Relaxed structures from a DFT study of an N dangling bond (backed by three Ga) near the interface of Al2O3 on GaN(0001)

They can include metastable forms and reference structures, such as a clean host or a free molecule. Learned potentials proposed many of the starting structures, and made any amorphous part.

A reaction's end (Al52Ga75H5N75O79, net moment 1 μB), relaxed in r2SCAN under constraints:
286
Lattice="11.4785 0 0 -0.4415 11.47 0 -0.3313 -0.3754 23.6772" pbc="T T T"
N 7.863 5.49 0.037
N 0.797 10.091 0.038
N 8.746 2.459 0.094
N 2.528 4.007 0.083
N 10.965 4.795 0.135
N 6.964 8.541 0.146
N 0.337 1.69 0.19
N 4.743 6.268 0.176
N 3.9 9.362 0.191
N 1.683 7.064 0.255
N 10.044 7.836 0.286
N 9.157 10.891 0.281
N 6.532 0.168 0.479
Ga 5.146 1.495 0.674
Ga 2.158 2.196 0.704
Ga 7.359 3.734 0.67
Ga 4.317 4.467 0.749
Ga 2.547 10.63 0.747
Ga 10.48 3.016 0.769
Ga 1.232 5.246 0.812
Ga 9.575 6.007 0.802
Ga 6.558 6.74 0.771
Ga 3.476 7.573 0.828
Ga 0.341 8.36 0.832
Ga 5.665 9.792 0.835
Ga 10.97 11.337 0.797
Ga 8.326 0.742 0.864
Ga 8.682 9.084 0.882
N 5.178 1.452 2.678
N 2.112 2.203 2.674
N 10.505 2.976 2.719
N 7.399 3.725 2.672
N 4.311 4.489 2.711
N 6.533 6.783 2.732
N 2.543 10.623 2.711
N 10.958 11.375 2.74
N 8.308 0.698 2.798
N 1.233 5.265 2.751
N 9.614 6.016 2.753
N 3.436 7.563 2.762
N 0.355 8.331 2.768
N 8.725 9.091 2.806
N 5.648 9.839 2.78
Ga 3.429 0.937 3.35
Ga 5.645 3.22 3.339
Ga 6.513 0.185 3.355
Ga 0.354 1.698 3.36
Ga 8.733 2.491 3.38
Ga 2.553 3.976 3.363
Ga 10.945 4.752 3.388
Ga 7.843 5.496 3.36
Ga 4.765 6.273 3.359
Ga 1.673 7.045 3.399
Ga 10.06 7.803 3.39
Ga 6.963 8.561 3.412
Ga 3.867 9.356 3.381
Ga 0.798 10.112 3.404
Ga 9.188 10.881 3.406
N 6.521 0.18 5.312
N 3.424 0.934 5.307
N 0.349 1.691 5.318
N 8.744 2.471 5.333
N 5.647 3.224 5.298
N 2.543 3.981 5.321
N 10.945 4.747 5.341
N 7.851 5.513 5.312
N 4.761 6.287 5.312
N 1.665 7.04 5.345
N 10.065 7.805 5.34
N 3.866 9.354 5.329
N 0.786 10.103 5.347
N 6.971 8.583 5.353
N 9.189 10.877 5.351
Ga 5.189 1.444 5.947
Ga 4.317 4.497 5.929
Ga -0.085 -0.086 5.996
Ga 8.29 0.679 5.961
Ga 2.105 2.199 5.977
Ga 10.512 2.961 5.983
Ga 7.409 3.736 5.957
Ga 1.227 5.258 5.989
Ga 9.613 6.021 5.967
Ga 6.532 6.79 5.953
Ga 3.434 7.564 5.955
Ga 0.346 8.319 5.99
Ga 8.749 9.088 5.979
Ga 5.637 9.869 5.958
Ga 2.545 10.627 5.979
N 8.294 0.666 7.914
N 5.176 1.447 7.894
N 2.097 2.197 7.937
N 10.521 2.948 7.943
N 7.416 3.736 7.905
N 4.314 4.508 7.872
N 9.609 6.018 7.917
N 6.543 6.81 7.896
N 3.427 7.57 7.902
N 0.348 8.31 7.942
N 8.767 9.087 7.927
N 5.634 9.879 7.905
N 2.534 10.626 7.926
N -0.072 -0.098 7.951
N 1.218 5.256 7.96
Ga 8.739 2.448 8.543
Ga 5.636 3.23 8.505
Ga 2.572 3.975 8.544
Ga 4.77 6.297 8.489
Ga 6.979 8.614 8.514
Ga 3.865 9.361 8.54
Ga 6.513 0.2 8.555
Ga 3.425 0.929 8.584
Ga 0.351 1.666 8.632
Ga 10.906 4.745 8.58
Ga 7.844 5.525 8.559
Ga 1.678 7.053 8.576
Ga 10.067 7.784 8.587
Ga 0.792 10.08 8.615
Ga 9.195 10.877 8.578
N 5.632 3.252 10.431
N 4.781 6.319 10.41
N 6.99 8.664 10.446
N 6.489 0.248 10.502
N 3.4 0.925 10.539
N 8.74 2.45 10.48
N 2.601 3.973 10.505
N 7.815 5.531 10.52
N 10.071 7.751 10.54
N 3.854 9.374 10.479
N 9.218 10.885 10.524
N 0.347 1.634 10.627
N 10.876 4.741 10.554
N 1.698 7.028 10.559
N 0.803 10.018 10.578
Ga 7.393 3.717 11.05
Ga 1.225 5.214 11.002
Ga 10.476 2.926 11.141
Ga 4.378 4.556 11.067
Ga 6.511 6.867 11.068
Ga 3.49 7.586 11.084
Ga 8.774 9.108 11.089
Ga 5.634 9.921 11.058
Ga 8.28 0.667 11.178
Ga 5.148 1.519 11.168
Ga 2.125 2.212 11.206
Ga 2.539 10.611 11.206
Ga 9.536 6.018 11.273
Ga 0.34 8.236 11.252
Ga -0.51 11.27 11.297
H 8.313 0.613 12.711
O 1.1 5.031 12.834
O 6.583 7.385 12.831
O 4.794 1.934 12.943
O 7.316 3.369 12.874
O 4.772 4.779 12.91
O 3.879 7.508 12.886
O 9.075 8.965 12.919
O 5.338 9.997 12.873
O 1.834 2.457 13.045
O 10.394 3.003 13.079
O 9.034 6.132 13.13
O -0.249 10.713 13.092
O 2.558 10.841 13.09
O 0.225 7.858 13.161
Al 5.602 3.31 13.74
Al 8.141 7.674 13.658
Al 0.506 3.594 13.789
Al 5.294 8.382 13.802
Al 8.727 2.901 13.882
Al 4.025 6.065 13.914
Al 0.835 6.381 13.934
Al 4.17 10.897 13.931
Al 10.569 9.206 14.066
Al 1.132 11.148 14.302
Al 2.838 2.408 14.528
O 8.649 1.332 14.753
O -0.292 5.235 14.823
O 2.424 6.201 14.757
O 6.964 8.622 14.848
Al 9.338 5.736 14.909
O 5.529 0.472 15.011
O 4.114 3.606 14.987
O 4.248 9.422 14.966
O 5.08 6.857 15.056
O 9.648 7.626 15.098
O 0.412 0.793 15.168
O 3.036 0.752 15.221
O 6.643 2.978 15.227
O 8.974 4.016 15.18
O 0.712 9.636 15.228
O 9.439 10.246 15.214
Al 10.141 0.502 15.366
O 1.353 3.154 15.361
Al 7.018 1.175 15.592
O 7.527 5.943 15.643
Al 7.957 9.64 15.938
Al 6.499 7.318 16.118
Al 7.459 4.224 16.283
Al 4.494 0.844 16.497
Al 2.414 6.496 16.505
Al 0.617 1.978 16.631
Al -0.165 5.064 16.628
O 7.245 11.09 16.555
Al 4.341 3.971 16.716
Al 4.066 9.162 16.655
O 10.322 1.433 16.845
O 2.58 8.222 16.839
O 0.74 6.496 16.899
Al 0.977 9.114 16.885
O 9.724 5.828 16.956
Al 9.62 7.613 17.015
O 7.968 8.271 17.078
O 6.14 1.437 17.211
O 3.81 2.376 17.269
O 5.326 8.061 17.337
O 5.919 4.532 17.358
O 3.222 5.215 17.404
O 10.768 8.907 17.425
O -0.028 3.552 17.505
O 3.973 10.756 17.457
O 8.498 3.824 17.768
Al 9.553 2.462 18.022
Al 7.138 0.358 18.078
O 1.506 1.403 18.114
O 1.556 9.869 18.47
Al 9.056 5.365 18.694
O 8.483 1.19 18.751
Al 3.274 2.328 18.95
O 9.692 7.231 18.997
Al 5.061 7.677 19.048
Al 10.267 9.311 19.104
Al 1.524 -0.013 19.205
Al 5.886 4.648 19.185
O 2.116 3.686 19.339
O 8.674 10.126 19.329
O 5.901 10.788 19.264
O -0.638 11.029 19.3
Al 0.295 3.48 19.387
O 10.707 4.974 19.441
Al 2.924 5.321 19.367
O 4.636 6.016 19.402
O 3.736 8.808 19.407
Al 4.073 10.649 19.355
O 10.549 2.204 19.506
O 1.672 6.647 19.452
O 3.387 0.619 19.594
Al 1.938 8.449 19.646
Al 9.849 0.502 19.668
O 4.775 3.302 19.66
O 7.529 5.206 19.699
Al -0.195 6.677 19.806
O 6.489 8.073 19.924
Al 7.116 9.662 19.853
O 0.111 8.512 20.062
O 1.565 -0.27 21.136
O 6.812 2.347 21.248
O 0.538 3.632 21.314
O 3.035 5.143 21.303
O 3.918 10.604 21.297
O 9.303 0.635 21.401
Al 5.227 3.008 21.535
O 5.783 4.826 21.534
O 2.024 8.639 21.472
O 3.407 2.297 21.554
O 9.01 3.898 21.584
Al 7.599 5.114 21.636
O 10.806 6.341 21.557
O 7.293 9.693 21.617
Al 3.152 0.465 21.669
O 8.029 6.902 21.721
O 4.82 7.655 21.743
O 10.037 9.272 21.739
H 6.48 0.593 21.816
Al 0.471 9.595 21.763
Al 8.398 2.186 21.881
Al 2.233 3.648 21.871
Al 10.636 4.552 21.933
Al 6.634 8.043 21.878
Al 4.454 5.921 21.993
Al 3.647 9.003 22.014
Al 9.628 7.532 22.136
Al 8.766 10.481 22.139
H 6.374 -0.045 22.213
H -0.011 1.292 22.846
H 1.349 6.716 22.912
N 3.09 0.513 23.647
N 5.267 2.863 23.63

A reaction's end (Al52Ga75H5N75O79, net moment 1 μB), relaxed in r2SCAN:
286
Lattice="11.4785 0 0 -0.4415 11.47 0 -0.3313 -0.3754 23.6772" pbc="T T T"
N 7.865 5.497 0.034
N 0.799 10.088 0.032
N 8.753 2.458 0.104
N 2.526 4.013 0.088
N 10.962 4.793 0.134
N 6.967 8.552 0.147
N 6.552 0.162 0.24
N 0.345 1.689 0.186
N 4.75 6.262 0.168
N 3.908 9.359 0.193
N 1.688 7.063 0.254
N 10.048 7.833 0.288
N 9.162 10.888 0.278
Ga 5.169 1.479 0.66
Ga 2.171 2.193 0.693
Ga 7.361 3.739 0.667
Ga 4.319 4.465 0.747
Ga 2.551 10.63 0.737
Ga 8.313 0.73 0.849
Ga 10.489 3.013 0.774
Ga 1.231 5.248 0.815
Ga 9.577 6.006 0.804
Ga 6.558 6.747 0.768
Ga 3.484 7.568 0.823
Ga 0.346 8.359 0.831
Ga 5.673 9.819 0.83
Ga 10.974 11.337 0.792
Ga 8.688 9.083 0.883
N 5.193 1.441 2.654
N 2.119 2.201 2.667
N 10.51 2.973 2.721
N 7.402 3.727 2.667
N 4.315 4.487 2.71
N 6.535 6.786 2.728
N 2.546 10.622 2.703
N 10.96 11.375 2.735
N 8.296 0.693 2.774
N 1.234 5.265 2.752
N 9.617 6.015 2.753
N 3.442 7.561 2.758
N 0.359 8.331 2.766
N 8.728 9.091 2.805
N 5.654 9.852 2.764
Ga 3.44 0.936 3.337
Ga 5.647 3.212 3.328
Ga 6.514 0.185 3.362
Ga 0.362 1.696 3.356
Ga 8.733 2.485 3.368
Ga 2.556 3.974 3.359
Ga 10.947 4.75 3.389
Ga 7.844 5.497 3.358
Ga 4.769 6.27 3.357
Ga 1.677 7.045 3.397
Ga 10.064 7.803 3.389
Ga 6.962 8.566 3.405
Ga 3.873 9.357 3.37
Ga 0.802 10.113 3.399
Ga 9.187 10.884 3.396
N 6.524 0.179 5.312
N 3.43 0.933 5.298
N 0.353 1.69 5.314
N 8.746 2.468 5.324
N 5.649 3.221 5.289
N 2.546 3.98 5.317
N 10.947 4.746 5.341
N 7.853 5.513 5.31
N 4.764 6.286 5.31
N 1.668 7.04 5.343
N 10.068 7.805 5.339
N 6.972 8.584 5.346
N 3.871 9.354 5.321
N 0.789 10.103 5.343
N 9.191 10.879 5.343
Ga 5.191 1.444 5.946
Ga 4.321 4.495 5.924
Ga 6.535 6.791 5.949
Ga -0.082 -0.086 5.991
Ga 8.294 0.678 5.959
Ga 2.11 2.197 5.972
Ga 10.514 2.959 5.978
Ga 7.412 3.734 5.951
Ga 1.23 5.256 5.987
Ga 9.615 6.021 5.965
Ga 3.438 7.564 5.951
Ga 0.349 8.319 5.987
Ga 8.751 9.089 5.973
Ga 5.639 9.867 5.956
Ga 2.55 10.627 5.972
N -0.069 -0.098 7.947
N 8.298 0.666 7.911
N 5.179 1.447 7.892
N 2.101 2.196 7.933
N 10.523 2.947 7.939
N 7.419 3.735 7.899
N 4.318 4.507 7.868
N 9.612 6.017 7.914
N 6.546 6.809 7.893
N 3.431 7.57 7.899
N 0.351 8.31 7.94
N 8.77 9.087 7.922
N 5.636 9.878 7.902
N 2.537 10.626 7.921
N 1.222 5.255 7.958
Ga 8.742 2.448 8.54
Ga 5.639 3.23 8.502
Ga 2.576 3.974 8.542
Ga 4.773 6.296 8.486
Ga 6.982 8.613 8.511
Ga 3.868 9.361 8.537
Ga 6.516 0.199 8.552
Ga 3.427 0.928 8.582
Ga 0.354 1.666 8.629
Ga 10.908 4.744 8.577
Ga 7.847 5.524 8.555
Ga 1.681 7.052 8.573
Ga 10.07 7.784 8.584
Ga 0.795 10.08 8.612
Ga 9.199 10.877 8.575
N 5.635 3.252 10.428
N 4.785 6.318 10.408
N 6.993 8.663 10.443
N 6.492 0.247 10.498
N 3.403 0.924 10.538
N 8.743 2.45 10.478
N 2.604 3.972 10.504
N 7.818 5.53 10.517
N 10.074 7.75 10.537
N 3.857 9.374 10.478
N 9.221 10.885 10.522
N 0.351 1.634 10.626
N 10.879 4.74 10.552
N 1.7 7.027 10.558
N 0.806 10.018 10.576
Ga 7.395 3.717 11.049
Ga 1.227 5.213 11.001
Ga 10.478 2.925 11.14
Ga 4.38 4.555 11.067
Ga 6.515 6.866 11.065
Ga 3.493 7.585 11.082
Ga 8.778 9.108 11.086
Ga 5.638 9.92 11.055
Ga 8.284 0.666 11.175
Ga 5.153 1.518 11.165
Ga 2.128 2.212 11.208
Ga 0.343 8.236 11.25
Ga 2.543 10.611 11.206
Ga 9.538 6.017 11.271
Ga -0.507 11.27 11.295
H 8.315 0.613 12.709
O 1.099 5.03 12.832
O 6.588 7.384 12.828
O 4.804 1.929 12.939
O 7.318 3.372 12.873
O 4.768 4.775 12.912
O 3.883 7.507 12.883
O 9.079 8.965 12.916
O 5.344 9.995 12.871
O 1.836 2.458 13.049
O 10.393 3.003 13.078
O 9.035 6.13 13.13
O -0.245 10.713 13.09
O 2.563 10.841 13.092
O 0.227 7.858 13.16
Al 5.602 3.307 13.741
Al 8.146 7.674 13.656
Al 0.504 3.594 13.791
Al 5.299 8.379 13.8
Al 8.727 2.902 13.883
Al 4.025 6.066 13.913
Al 0.835 6.38 13.933
Al 4.176 10.892 13.929
Al 10.573 9.207 14.064
Al 1.135 11.15 14.303
Al 2.831 2.409 14.539
O 8.65 1.332 14.753
O -0.294 5.232 14.821
O 2.424 6.199 14.755
O 6.968 8.619 14.847
Al 9.336 5.734 14.911
O 5.526 0.471 15.012
O 4.116 3.597 14.995
O 4.255 9.418 14.965
O 5.084 6.855 15.053
O 9.648 7.623 15.097
O 0.412 0.793 15.168
O 3.03 0.755 15.228
O 6.647 2.978 15.224
O 8.976 4.014 15.185
O 0.712 9.638 15.228
O 9.441 10.245 15.212
Al 10.141 0.501 15.367
O 1.348 3.155 15.367
Al 7.017 1.175 15.589
O 7.525 5.937 15.65
Al 7.958 9.64 15.938
Al 6.501 7.316 16.118
Al 7.457 4.218 16.291
Al 4.49 0.843 16.501
Al 2.413 6.492 16.503
Al 0.619 1.969 16.639
Al -0.167 5.056 16.627
O 7.248 11.092 16.554
Al 4.342 3.964 16.726
Al 4.068 9.154 16.654
O 2.578 8.22 16.832
O 10.324 1.42 16.853
O 0.741 6.484 16.9
Al 0.979 9.119 16.886
O 9.725 5.827 16.956
Al 9.623 7.613 17.013
O 7.971 8.273 17.078
O 6.141 1.441 17.206
O 3.806 2.371 17.285
O 5.329 8.051 17.34
O 5.92 4.518 17.374
O 3.232 5.222 17.405
O 10.771 8.907 17.429
O -0.041 3.542 17.506
O 3.972 10.749 17.452
O 8.5 3.82 17.773
Al 9.562 2.462 18.024
Al 7.141 0.367 18.074
O 1.506 1.396 18.127
O 1.559 9.864 18.473
Al 9.055 5.365 18.692
O 8.488 1.189 18.755
Al 3.278 2.324 18.974
O 9.693 7.235 18.998
Al 5.069 7.667 19.053
Al 10.264 9.303 19.112
Al 1.529 -0.021 19.218
Al 5.887 4.629 19.207
O 2.116 3.695 19.325
Al 4.078 10.636 19.348
O 5.899 10.797 19.251
O -0.634 11.021 19.311
Al 0.297 3.48 19.388
O 10.703 4.973 19.437
Al 2.918 5.327 19.366
O 4.643 6.004 19.417
O 1.666 6.646 19.447
O 3.737 8.793 19.396
O 8.674 10.125 19.352
O 10.553 2.203 19.513
O 3.401 0.604 19.602
Al 1.939 8.444 19.645
Al 9.857 0.501 19.67
O 4.795 3.263 19.675
O 7.533 5.207 19.706
Al -0.198 6.675 19.806
O 6.491 8.093 19.934
Al 7.105 9.686 19.861
O 0.112 8.511 20.07
O 1.594 -0.286 21.135
O 6.83 2.252 21.264
O 0.525 3.644 21.31
O 3.028 5.151 21.301
O 3.951 10.564 21.297
O 9.328 0.63 21.411
H 5.575 1.048 21.53
O 3.331 2.314 21.531
Al 5.214 2.924 21.543
O 5.794 4.775 21.526
O 2.028 8.621 21.473
O 8.992 3.886 21.587
Al 7.596 5.128 21.643
O 10.793 6.335 21.555
O 7.237 9.762 21.632
Al 3.198 0.471 21.655
O 8.02 6.921 21.723
O 4.828 7.634 21.743
O 10.025 9.263 21.736
Al 0.48 9.591 21.76
Al 8.428 2.163 21.901
Al 2.212 3.667 21.879
Al 10.622 4.55 21.934
Al 6.628 8.067 21.884
Al 4.471 5.892 21.981
Al 3.65 8.973 22.018
Al 9.627 7.53 22.14
Al 8.765 10.475 22.138
H -0.005 1.291 22.842
H 6.253 -0.264 22.897
H 1.355 6.715 22.911
N 3.105 0.511 23.64
N 5.268 2.862 23.634

A reaction's end (Al52Ga75H3N75O79, net moment 1 μB), relaxed in r2SCAN:
284
Lattice="11.4785 0 0 -0.4415 11.47 0 -0.3313 -0.3754 23.6772" pbc="T T T"
N 7.861 5.495 0.038
N 0.796 10.088 0.035
N 8.742 2.46 0.107
N 2.524 4.007 0.078
N 10.954 4.789 0.124
N 0.335 1.689 0.189
N 4.747 6.266 0.169
N 6.965 8.548 0.153
N 3.903 9.363 0.188
N 1.682 7.063 0.25
N 10.043 7.834 0.291
N 9.159 10.889 0.285
N 6.533 0.174 0.426
Ga 5.145 1.497 0.651
Ga 2.155 2.197 0.699
Ga 7.354 3.736 0.672
Ga 4.31 4.471 0.749
Ga 2.546 10.628 0.742
Ga 10.476 3.013 0.767
Ga 1.224 5.244 0.801
Ga 9.575 6.005 0.802
Ga 6.556 6.745 0.773
Ga 3.478 7.572 0.817
Ga 0.341 8.358 0.831
Ga 5.665 9.803 0.829
Ga 10.971 11.337 0.797
Ga 8.324 0.739 0.855
Ga 8.684 9.085 0.887
N 5.183 1.445 2.662
N 2.112 2.202 2.67
N 10.504 2.974 2.719
N 7.398 3.728 2.673
N 4.308 4.49 2.712
N 1.229 5.264 2.743
N 6.532 6.784 2.732
N 2.542 10.622 2.707
N 10.957 11.374 2.739
N 8.3 0.695 2.789
N 9.613 6.015 2.753
N 3.436 7.561 2.755
N 0.355 8.33 2.767
N 8.725 9.091 2.809
N 5.648 9.844 2.773
Ga 3.43 0.935 3.341
Ga 5.643 3.218 3.331
Ga 6.511 0.183 3.359
Ga 0.354 1.698 3.358
Ga 8.731 2.49 3.374
Ga 2.549 3.976 3.359
Ga 10.944 4.75 3.387
Ga 7.842 5.497 3.361
Ga 4.763 6.273 3.358
Ga 1.673 7.043 3.394
Ga 10.06 7.802 3.391
Ga 6.961 8.562 3.41
Ga 3.866 9.354 3.375
Ga 0.797 10.111 3.402
Ga 9.186 10.881 3.403
N 6.519 0.18 5.312
N 3.425 0.934 5.301
N 0.348 1.691 5.317
N 8.742 2.469 5.329
N 5.645 3.222 5.292
N 2.54 3.981 5.318
N 10.943 4.746 5.341
N 7.849 5.513 5.313
N 4.76 6.288 5.311
N 1.664 7.039 5.341
N 10.064 7.805 5.341
N 3.866 9.354 5.325
N 0.785 10.103 5.345
N 9.187 10.878 5.349
N 6.968 8.584 5.351
Ga 5.188 1.444 5.947
Ga 4.316 4.497 5.926
Ga 11.393 -0.086 5.994
Ga 8.289 0.679 5.962
Ga 2.105 2.199 5.974
Ga 10.511 2.96 5.981
Ga 7.407 3.735 5.955
Ga 1.225 5.258 5.988
Ga 9.612 6.021 5.967
Ga 6.531 6.791 5.952
Ga 3.432 7.564 5.953
Ga 0.345 8.318 5.988
Ga 8.747 9.088 5.977
Ga 5.635 9.868 5.958
Ga 2.545 10.627 5.975
N -0.074 -0.098 7.949
N 8.293 0.667 7.915
N 5.175 1.448 7.893
N 2.097 2.197 7.934
N 10.519 2.949 7.941
N 7.414 3.736 7.904
N 4.314 4.508 7.87
N 9.608 6.018 7.917
N 6.542 6.811 7.896
N 3.426 7.571 7.901
N 0.347 8.31 7.941
N 8.766 9.088 7.926
N 5.632 9.88 7.905
N 2.533 10.626 7.923
N 1.217 5.257 7.959
Ga 8.738 2.449 8.543
Ga 5.634 3.231 8.505
Ga 2.572 3.976 8.541
Ga 4.769 6.298 8.489
Ga 6.978 8.615 8.516
Ga 3.864 9.361 8.539
Ga 6.511 0.201 8.556
Ga 3.424 0.929 8.583
Ga 0.349 1.666 8.629
Ga 10.905 4.745 8.58
Ga 7.843 5.526 8.559
Ga 1.677 7.053 8.576
Ga 10.066 7.785 8.586
Ga 0.791 10.081 8.613
Ga 9.194 10.877 8.579
N 5.631 3.253 10.432
N 4.781 6.32 10.411
N 6.988 8.666 10.448
N 6.486 0.251 10.504
N 3.399 0.924 10.538
N 8.74 2.45 10.48
N 2.601 3.974 10.502
N 7.814 5.532 10.521
N 10.07 7.751 10.54
N 3.853 9.375 10.479
N 9.217 10.886 10.525
N 0.345 1.634 10.625
N 10.876 4.742 10.555
N 1.698 7.028 10.559
N 0.801 10.018 10.577
Ga 7.393 3.718 11.049
Ga 1.225 5.215 11.003
Ga 10.475 2.927 11.143
Ga 4.377 4.557 11.068
Ga 6.511 6.869 11.071
Ga 3.489 7.587 11.086
Ga 8.774 9.109 11.092
Ga 5.632 9.923 11.062
Ga 8.28 0.667 11.179
Ga 5.144 1.521 11.171
Ga 2.123 2.212 11.199
Ga 2.538 10.61 11.206
Ga 9.535 6.019 11.275
Ga 0.339 8.236 11.252
Ga -0.511 11.27 11.298
H 8.315 0.609 12.712
O 1.105 5.031 12.835
O 6.583 7.388 12.834
O 4.781 1.946 12.947
O 7.317 3.37 12.874
O 4.776 4.785 12.911
O 3.881 7.513 12.888
O 9.075 8.966 12.921
O 5.333 10.003 12.877
O 1.836 2.454 13.037
O 10.397 3.005 13.081
O 9.034 6.134 13.133
O -0.249 10.711 13.094
O 2.556 10.835 13.089
O 0.225 7.856 13.161
Al 5.605 3.316 13.743
Al 8.141 7.675 13.662
Al 0.515 3.591 13.788
Al 5.295 8.39 13.806
Al 8.729 2.907 13.884
Al 4.03 6.071 13.915
Al 0.84 6.382 13.936
Al 4.164 10.902 13.94
Al 10.569 9.204 14.069
Al 1.133 11.139 14.305
Al 2.855 2.401 14.51
O 8.655 1.335 14.749
O -0.286 5.238 14.828
O 2.43 6.202 14.758
Al 9.343 5.74 14.912
O 6.965 8.627 14.851
O 5.539 0.476 15.009
O 4.121 3.606 14.99
O 4.251 9.428 14.973
O 5.082 6.862 15.062
O 9.649 7.629 15.1
O 3.053 0.746 15.21
O 0.423 0.785 15.176
O 6.651 2.983 15.225
O 8.976 4.023 15.182
O 0.712 9.625 15.23
O 9.442 10.251 15.217
Al 10.148 0.507 15.367
O 1.369 3.146 15.351
Al 7.026 1.18 15.59
O 7.53 5.949 15.651
Al 7.959 9.647 15.941
Al 6.501 7.325 16.125
Al 7.46 4.228 16.286
Al 4.502 0.848 16.497
Al 2.426 6.504 16.504
Al 0.63 1.987 16.63
Al -0.153 5.082 16.633
O 7.254 11.1 16.559
Al 4.341 3.971 16.72
Al 4.073 9.17 16.664
O 10.327 1.461 16.833
O 2.593 8.226 16.845
O 0.745 6.526 16.887
Al 0.974 9.095 16.888
O 9.732 5.833 16.961
Al 9.619 7.618 17.019
O 7.969 8.278 17.081
O 6.148 1.449 17.206
O 3.812 2.375 17.274
O 5.33 8.064 17.349
O 5.919 4.532 17.364
O 3.223 5.22 17.41
O 10.762 8.912 17.435
O 0.007 3.572 17.505
O 3.978 10.764 17.462
O 8.502 3.827 17.771
Al 9.551 2.462 18.026
Al 7.141 0.372 18.078
O 1.51 1.402 18.115
O 1.553 9.86 18.472
Al 9.057 5.368 18.696
O 8.491 1.191 18.756
Al 3.288 2.326 18.959
O 9.693 7.232 19.005
Al 5.071 7.687 19.063
Al 10.261 9.31 19.118
Al 1.526 -0.017 19.203
Al 5.887 4.645 19.193
O 5.9 10.807 19.257
O -0.637 11.028 19.302
Al 0.306 3.48 19.382
O 2.13 3.685 19.35
O 10.703 4.97 19.448
Al 2.925 5.327 19.373
O 4.644 6.02 19.416
O 3.744 8.819 19.422
O 8.673 10.129 19.364
Al 4.086 10.662 19.365
O 10.56 2.206 19.497
O 1.669 6.649 19.456
O 3.388 0.613 19.599
Al 9.858 0.508 19.681
O 4.797 3.282 19.664
O 7.53 5.214 19.702
Al 1.94 8.453 19.65
Al -0.2 6.675 19.819
O 6.494 8.105 19.941
Al 7.102 9.703 19.882
O 0.11 8.512 20.08
O 1.572 -0.275 21.135
O 6.736 2.12 21.327
O 0.532 3.629 21.31
O 3.04 5.143 21.303
O 3.964 10.626 21.32
O 9.32 0.635 21.413
Al 5.234 2.949 21.545
O 5.799 4.782 21.529
O 2.037 8.653 21.472
O 3.401 2.292 21.553
O 8.963 3.863 21.58
Al 7.598 5.131 21.646
O 10.783 6.324 21.56
O 7.236 9.76 21.649
Al 3.161 0.462 21.67
O 8.017 6.921 21.727
O 4.826 7.647 21.746
O 10.021 9.268 21.742
Al 0.472 9.595 21.763
Al 8.344 2.138 21.895
Al 2.231 3.648 21.864
Al 10.606 4.525 21.918
Al 6.628 8.072 21.89
Al 4.473 5.903 21.984
Al 3.663 9.012 22.01
Al 9.624 7.53 22.142
Al 8.756 10.483 22.144
H -0.018 1.291 22.845
H 1.348 6.714 22.907
N 3.085 0.513 23.646
N 5.259 2.872 23.642
